Relaxed surfaces of TaMo2Ga2B4 (P42/mmc)

Miller indices refer to the conventional cell with roughly a = 3.2 Å, c = 19.2 Å. A slab's termination, or an adsorbate's site, needn't be the most stable one. Unless it was free, the lattice is the bulk crystal's, which may come from another functional.

A (001) slab (8 B, 4 Ga, 4 Mo and 2 Ta atoms), relaxed in r2SCAN:
18
Lattice="3.1759 0 0 0 3.1759 0 0 0 32.7489" pbc="T T F"
Ga 1.588 0 7.374
Mo 0 1.588 9.02
B 1.588 0 9.733
B 1.588 1.588 10.66
Ta 0 0 11.564
B 1.588 1.588 12.484
B 1.588 0 13.386
Mo 0 1.588 14.158
Ga 1.588 0 15.703
Ga 0 1.588 17.046
Mo 1.588 0 18.591
B 0 1.588 19.363
B 1.588 1.588 20.265
Ta 0 0 21.185
B 1.588 1.588 22.089
B 0 1.588 23.016
Mo 1.588 0 23.729
Ga 0 1.588 25.375

A (001) slab (32 B, 16 Ga, 16 Mo and 8 Ta atoms), relaxed in r2SCAN with the first 40 atoms held:
72
Lattice="6.3518 0 0 -3.1759 6.3518 0 0 0 34.0855" pbc="T T F"
B 1.588 1.588 12.002
B 4.764 1.588 12.002
B -1.588 4.764 12.002
B 1.588 4.764 12.002
Ta 0 0 12.915
Ta 3.176 0 12.915
Ta 0 3.176 12.915
Ta 3.176 3.176 12.915
B 1.588 1.588 13.827
B 4.764 1.588 13.827
B -1.588 4.764 13.827
B 1.588 4.764 13.827
B 0 1.588 14.731
B 3.176 1.588 14.731
B 0 4.764 14.731
B 3.176 4.764 14.731
Mo 1.588 0 15.496
Mo 4.764 0 15.496
Mo -1.588 3.176 15.496
Mo 1.588 3.176 15.496
Ga 0 1.588 17.043
Ga 3.176 1.588 17.043
Ga 0 4.764 17.043
Ga 3.176 4.764 17.043
Ga 1.588 0 18.379
Ga 4.764 0 18.379
Ga -1.588 3.176 18.379
Ga 1.588 3.176 18.379
Mo 0 1.588 19.926
Mo 3.176 1.588 19.926
Mo 0 4.764 19.926
Mo 3.176 4.764 19.926
B 1.588 0 20.691
B 4.764 0 20.691
B -1.588 3.176 20.691
B 1.588 3.176 20.691
B 1.588 1.588 21.595
B 4.764 1.588 21.595
B -1.588 4.764 21.595
B 1.588 4.764 21.595
Ga 4.764 0 7.18
Ga 0.036 1.509 8.618
Ga 3.14 1.509 8.618
Ga -0.036 4.843 8.618
Ga 3.212 4.843 8.618
Mo 1.588 0 10.414
Mo 4.764 0 10.424
Mo -1.588 3.185 10.351
Mo 1.588 3.166 10.351
B -0.002 1.596 11.059
B 3.178 1.596 11.059
B 0.002 4.756 11.059
B 3.174 4.756 11.059
Ta 3.183 0 22.515
Ta 6.345 0 22.515
Ta 0 3.176 22.513
Ta 3.176 3.176 22.513
B 1.588 1.589 23.414
B 4.764 1.585 23.427
B -1.588 4.763 23.414
B 1.588 4.767 23.427
B 1.588 0 24.325
B -1.588 3.187 24.326
B 1.588 3.165 24.326
B 4.764 0 24.413
Mo 0.006 1.578 25.057
Mo 3.17 1.578 25.057
Mo -0.006 4.774 25.057
Mo 3.182 4.774 25.057
Ga 1.588 0 26.611
Ga 4.764 3.09 26.624
Ga 1.588 3.262 26.624
